Relaxed structures: P63/mmc Mg(0001) on Fd-3m LiGa(110)

16 cells of Mg(0001) on 5 of LiGa(110), with [11-20] along [001]; the film is strained by −0.3% and −2.3% in the plane and +0.7% along its normal. The learned potential PET-MAD placed the film on the substrate, for up to three pairs of terminations. DFT then relaxed up to 6 Å on each side of the interface, with the rest of the substrate held and the rest of the film rigid, and the same atoms of each slab alone.

The interface (Ga60Li60Mg80), relaxed in r2SCAN+rVV10:
200
Lattice="0 6.1391 0 -21.705 0 0 0 0 38.4" pbc="T T F"
Li -19.542 2.951 7.18
Li -15.201 2.951 7.18
Li -10.86 2.951 7.18
Li -6.519 2.951 7.18
Li -2.178 2.951 7.18
Li -17.37 4.726 7.197
Li -13.029 4.726 7.197
Li -8.688 4.726 7.197
Li -4.347 4.726 7.197
Li -0.006 4.726 7.197
Ga -19.537 0.076 7.448
Ga -15.196 0.076 7.448
Ga -10.855 0.076 7.448
Ga -6.514 0.076 7.448
Ga -2.173 0.076 7.448
Ga -17.366 1.467 7.447
Ga -13.025 1.467 7.447
Ga -8.684 1.467 7.447
Ga -4.343 1.467 7.447
Ga -0.002 1.467 7.447
Li -19.534 1.565 9.622
Li -15.193 1.565 9.622
Li -10.852 1.565 9.622
Li -6.511 1.565 9.622
Li -2.17 1.565 9.622
Ga -17.367 3.091 9.572
Ga -13.026 3.091 9.572
Ga -8.685 3.091 9.572
Ga -4.344 3.091 9.572
Ga -0.003 3.091 9.572
Ga -19.538 4.584 9.567
Ga -15.197 4.584 9.567
Ga -10.856 4.584 9.567
Ga -6.515 4.584 9.567
Ga -2.174 4.584 9.567
Li -17.366 6.113 9.623
Li -13.025 6.113 9.623
Li -8.684 6.113 9.623
Li -4.343 6.113 9.623
Li -0.002 6.113 9.623
Ga -17.363 1.542 11.792
Ga -13.023 1.542 11.792
Ga -8.681 1.542 11.792
Ga -4.34 1.542 11.792
Ga 0.001 1.542 11.792
Li -19.534 3.078 11.78
Li -15.193 3.078 11.78
Li -10.852 3.078 11.78
Li -6.511 3.078 11.78
Li -2.17 3.078 11.78
Li -17.365 4.599 11.781
Li -13.024 4.599 11.781
Li -8.683 4.599 11.781
Li -4.342 4.599 11.781
Li -0.001 4.599 11.781
Ga -19.534 6.133 11.791
Ga -15.193 6.133 11.791
Ga -10.852 6.133 11.791
Ga -6.511 6.133 11.791
Ga -2.17 6.133 11.791
Li -17.368 0.012 13.994
Li -4.344 0.009 13.996
Li -0.002 0.019 13.974
Li -15.195 1.521 13.988
Li -10.854 1.509 13.97
Li -6.514 1.524 13.987
Li -19.542 1.565 13.989
Li -2.171 1.564 13.984
Ga -13.025 3.033 13.977
Ga -8.687 3.037 13.973
Ga -17.363 3.071 13.988
Ga -4.348 3.079 13.999
Ga -0.003 3.106 13.978
Ga -19.538 4.632 13.978
Ga -15.202 4.592 13.992
Ga -10.856 4.566 13.972
Ga -6.51 4.596 13.989
Ga -2.174 4.636 13.983
Li -13.025 6.106 13.978
Li -8.686 6.106 13.981
Ga -0.006 1.625 16.136
Ga -10.858 6.035 16.125
Ga -19.536 0.063 16.175
Ga -2.178 0.078 16.185
Ga -13.028 1.444 16.172
Ga -8.688 1.46 16.168
Ga -17.381 1.565 16.185
Ga -4.337 1.57 16.19
Li -15.191 3.03 16.182
Li -10.865 2.983 16.153
Li -6.514 3.044 16.176
Li -2.18 3.149 16.183
Li -19.548 3.157 16.181
Li -13.031 4.522 16.167
Li -8.687 4.513 16.164
Li -17.366 4.613 16.175
Li -4.345 4.637 16.205
Li -0.014 4.685 16.17
Ga -15.19 6.097 16.178
Ga -6.529 6.109 16.179
Li 0.001 0.191 18.328
Li -10.859 1.329 18.307
Li -17.365 0.025 18.366
Li -4.344 0.078 18.415
Li -15.18 1.463 18.382
Li -6.542 1.5 18.365
Li -19.563 1.718 18.374
Li -2.143 1.739 18.405
Ga -13.002 2.897 18.363
Ga -8.717 2.909 18.361
Ga -17.368 3.133 18.408
Ga -21.702 3.239 18.376
Ga -4.352 3.162 18.44
Ga -10.857 4.399 18.368
Ga -15.181 4.509 18.409
Ga -6.54 4.545 18.393
Ga -19.558 4.751 18.383
Ga -2.152 4.761 18.389
Li -12.98 5.913 18.395
Li -8.745 5.928 18.366
Mg -10.846 2.611 20.844
Mg -21.695 4.977 20.841
Mg -19.032 0.401 20.877
Mg -2.654 0.388 20.908
Mg -8.164 1.028 20.881
Mg -13.53 1.052 20.909
Mg -21.696 1.926 20.856
Mg -16.339 2.244 20.916
Mg -5.326 2.174 20.911
Mg -18.998 3.517 20.859
Mg -2.689 3.506 20.867
Mg -13.552 4.075 20.855
Mg -8.138 4.054 20.854
Mg -5.454 5.289 20.92
Mg -16.209 5.36 20.9
Mg -10.848 5.67 20.852
Mg -20.736 0.569 23.481
Mg -15.293 0.7 23.491
Mg -4.436 0.701 23.494
Mg -9.877 0.85 23.479
Mg -18.028 2.128 23.503
Mg -1.732 2.135 23.468
Mg -12.57 2.359 23.506
Mg -7.158 2.365 23.45
Mg -20.727 3.647 23.462
Mg -15.291 3.766 23.455
Mg -4.437 3.775 23.47
Mg -9.868 3.911 23.459
Mg -18.016 5.187 23.453
Mg -1.72 5.192 23.507
Mg -12.584 5.416 23.462
Mg -7.169 5.424 23.499
Mg -18.963 0.705 26.106
Mg -13.537 0.705 26.106
Mg -8.111 0.705 26.106
Mg -2.684 0.705 26.106
Mg -21.676 2.239 26.106
Mg -16.25 2.239 26.106
Mg -10.824 2.239 26.106
Mg -5.398 2.239 26.106
Mg -18.963 3.774 26.106
Mg -13.537 3.774 26.106
Mg -8.111 3.774 26.106
Mg -2.684 3.774 26.106
Mg -21.676 5.309 26.106
Mg -16.25 5.309 26.106
Mg -10.824 5.309 26.106
Mg -5.398 5.309 26.106
Mg -20.745 0.7 28.716
Mg -15.319 0.7 28.716
Mg -9.893 0.7 28.716
Mg -4.467 0.7 28.716
Mg -18.032 2.235 28.716
Mg -12.606 2.235 28.716
Mg -7.18 2.235 28.716
Mg -1.753 2.235 28.716
Mg -20.745 3.769 28.716
Mg -15.319 3.769 28.716
Mg -9.893 3.769 28.716
Mg -4.467 3.769 28.716
Mg -18.032 5.304 28.716
Mg -12.606 5.304 28.716
Mg -7.18 5.304 28.716
Mg -1.753 5.304 28.716
Mg -18.963 0.705 31.349
Mg -13.537 0.705 31.349
Mg -8.11 0.705 31.349
Mg -2.684 0.705 31.349
Mg -21.676 2.24 31.349
Mg -16.25 2.24 31.349
Mg -10.823 2.24 31.349
Mg -5.397 2.24 31.349
Mg -18.963 3.775 31.349
Mg -13.537 3.775 31.349
Mg -8.11 3.775 31.349
Mg -2.684 3.775 31.349
Mg -21.676 5.31 31.349
Mg -16.25 5.31 31.349
Mg -10.823 5.31 31.349
Mg -5.397 5.31 31.349

The strained slab of P63/mmc Mg(0001) alone (Mg80), relaxed in r2SCAN+rVV10:
80
Lattice="0 6.1391 0 -21.705 0 0 0 0 24" pbc="T T F"
Mg -18.954 0.691 6.766
Mg -13.528 0.689 6.764
Mg -8.1 0.688 6.759
Mg -2.675 0.691 6.768
Mg -21.67 2.226 6.766
Mg -16.241 2.225 6.764
Mg -10.816 2.224 6.766
Mg -5.391 2.223 6.767
Mg -18.954 3.759 6.763
Mg -13.526 3.758 6.763
Mg -8.104 3.757 6.771
Mg -2.677 3.762 6.769
Mg -21.668 5.294 6.762
Mg -16.242 5.294 6.767
Mg -10.815 5.293 6.763
Mg -5.39 5.292 6.761
Mg -20.73 0.685 9.392
Mg -15.304 0.684 9.397
Mg -9.877 0.685 9.392
Mg -4.452 0.68 9.395
Mg -18.016 2.219 9.397
Mg -12.591 2.219 9.396
Mg -7.167 2.216 9.398
Mg -1.737 2.218 9.399
Mg -4.452 3.749 9.396
Mg -20.73 3.753 9.395
Mg -15.304 3.754 9.392
Mg -9.881 3.754 9.4
Mg -18.018 5.289 9.398
Mg -12.592 5.288 9.393
Mg -7.164 5.287 9.393
Mg -1.739 5.288 9.4
Mg -18.955 0.685 11.998
Mg -13.529 0.685 11.998
Mg -8.102 0.685 11.998
Mg -2.676 0.685 11.998
Mg -21.668 2.219 11.998
Mg -16.242 2.219 11.998
Mg -10.816 2.219 11.998
Mg -5.389 2.219 11.998
Mg -18.955 3.754 11.998
Mg -13.529 3.754 11.998
Mg -8.102 3.754 11.998
Mg -2.676 3.754 11.998
Mg -21.668 5.289 11.998
Mg -16.242 5.289 11.998
Mg -10.816 5.289 11.998
Mg -5.389 5.289 11.998
Mg -20.737 0.68 14.609
Mg -15.311 0.68 14.609
Mg -9.885 0.68 14.609
Mg -4.458 0.68 14.609
Mg -18.024 2.215 14.609
Mg -12.598 2.215 14.609
Mg -7.172 2.215 14.609
Mg -1.745 2.215 14.609
Mg -20.737 3.749 14.609
Mg -15.311 3.749 14.609
Mg -9.885 3.749 14.609
Mg -4.458 3.749 14.609
Mg -18.024 5.284 14.609
Mg -12.598 5.284 14.609
Mg -7.172 5.284 14.609
Mg -1.745 5.284 14.609
Mg -18.955 0.685 17.241
Mg -13.528 0.685 17.241
Mg -8.102 0.685 17.241
Mg -2.676 0.685 17.241
Mg -21.668 2.22 17.241
Mg -16.241 2.22 17.241
Mg -10.815 2.22 17.241
Mg -5.389 2.22 17.241
Mg -18.955 3.755 17.241
Mg -13.528 3.755 17.241
Mg -8.102 3.755 17.241
Mg -2.676 3.755 17.241
Mg -21.668 5.29 17.241
Mg -16.241 5.29 17.241
Mg -10.815 5.29 17.241
Mg -5.389 5.29 17.241
